Relaxed surfaces of CaTh4As5 (Immm)

Miller indices refer to the conventional cell with roughly a = 4.2 Å, b = 6.0 Å, c = 21.2 Å. A slab's termination, or an adsorbate's site, needn't be the most stable one. Unless it was free, the lattice is the bulk crystal's, which may come from another functional.

A (010) slab (20 As, 4 Ca and 16 Th atoms), relaxed in r2SCAN:
40
Lattice="4.2546 0 0 0 21.2704 0 0 0 24.6281" pbc="T T F"
As 2.127 6.412 7.731
As 2.127 10.635 7.717
As 2.127 14.858 7.731
Ca 0 0 7.834
As 2.127 2.217 7.753
As 2.127 19.053 7.753
Th 0 4.27 7.95
Th 0 8.53 7.995
Th 0 12.741 7.995
Th 0 17.001 7.95
As 0 0 10.787
Th 2.127 2.106 10.8
As 0 4.235 10.804
As 0 8.515 10.838
Ca 2.127 10.635 10.832
As 0 12.755 10.838
As 0 17.036 10.804
Th 2.127 19.164 10.8
Th 2.127 6.362 10.851
Th 2.127 14.908 10.851
Ca 0 0 13.796
As 2.127 2.12 13.79
Th 0 4.273 13.777
As 2.127 6.401 13.824
Th 0 8.529 13.828
As 2.127 10.635 13.841
Th 0 12.741 13.828
As 2.127 14.87 13.824
Th 0 16.997 13.777
As 2.127 19.15 13.79
Th 2.127 2.106 16.633
Th 2.127 19.165 16.633
Th 2.127 6.365 16.678
Th 2.127 14.905 16.678
Ca 2.127 10.635 16.794
As 0 0 16.911
As 0 4.223 16.897
As 0 8.418 16.875
As 0 12.853 16.875
As 0 17.048 16.897

A (105) slab (20 As, 4 Ca and 16 Th atoms), relaxed in r2SCAN:
40
Lattice="6.0054 0 0 -3.0027 15.0414 0 0 0 24.6684" pbc="T T F"
As 0 9.014 7.689
As 3.003 12.049 7.744
As 0 14.969 7.692
As 0 2.996 7.811
As 3.003 6.04 7.753
Ca 3.003 2.978 7.911
Th 0 0.014 7.958
Th 0 5.994 7.964
Th 3.003 9.033 8.001
Th 0 12.019 7.988
Ca 3.003 0.011 10.811
Th 0 2.998 10.839
As 0 5.998 10.83
Th 3.003 6.019 10.849
Th 0 8.998 10.813
Th 3.003 12.02 10.846
As 3.003 15.027 10.817
As 3.003 3.007 10.859
As 3.003 9.032 10.87
As 0 12.025 10.867
Th 0 0.01 13.822
As 3.003 0.004 13.802
As 0 2.997 13.798
Th 0 6.01 13.819
As 3.003 6.031 13.838
As 0 9.022 13.809
Th 3.003 9.032 13.83
Th 3.003 3.031 13.855
Ca 0 12.019 13.857
As 3.003 12.044 13.851
Th 3.003 0.011 16.68
Th 0 2.996 16.667
Th 3.003 6.035 16.704
Th 3.003 12.016 16.71
Ca 0 9.051 16.758
As 0 5.989 16.915
As 3.003 9.033 16.857
As 3.003 15.021 16.925
As 3.003 3.015 16.979
As 0 12.102 16.976

A (103) slab (30 As, 6 Ca and 24 Th atoms), relaxed in r2SCAN:
60
Lattice="6.0054 0 0 0 24.8062 0 0 0 26.5645" pbc="T T F"
As 3.003 24.575 7.806
Ca 0 24.491 7.891
As 3.003 9.313 8.406
As 0 21.644 8.418
Th 3.003 21.835 8.641
Th 0 9.266 8.722
As 0 6.508 9.234
As 3.003 18.911 9.247
Th 3.003 6.587 9.518
Th 0 18.93 9.49
As 3.003 3.667 9.947
As 0 16.008 9.881
Th 3.003 16.079 10.213
Th 0 3.752 10.252
Th 3.003 0.746 10.563
As 0 0.774 10.622
As 3.003 13.157 10.622
Th 0 13.216 10.843
As 0 10.218 11.4
Ca 3.003 10.254 11.352
Ca 0 22.605 11.404
As 3.003 22.597 11.402
Th 0 7.3 12.25
As 3.003 7.322 12.298
As 0 19.698 12.264
Th 3.003 19.701 12.257
Th 0 16.747 12.95
Th 3.003 4.362 12.973
As 3.003 16.821 12.956
As 0 4.419 13.07
As 3.003 1.417 13.494
Th 0 1.474 13.592
As 0 13.821 13.608
Th 3.003 13.895 13.615
Th 0 10.941 14.308
As 3.003 10.944 14.301
As 0 23.32 14.267
Th 3.003 23.341 14.314
As 0 8.044 15.162
Ca 3.003 8.037 15.161
Ca 0 20.387 15.213
As 3.003 20.423 15.164
Th 3.003 17.426 15.721
As 3.003 5.061 15.943
As 0 17.485 15.942
Th 0 5.089 16.001
Th 3.003 2.084 16.313
Th 0 14.562 16.352
As 0 2.168 16.618
As 3.003 14.634 16.684
Th 0 24.054 17.046
Th 3.003 11.712 17.074
As 0 11.73 17.317
As 3.003 24.134 17.33
Th 3.003 21.375 17.842
Th 0 8.806 17.923
As 3.003 8.998 18.147
As 0 21.328 18.159
Ca 3.003 6.15 18.673
As 0 6.067 18.758
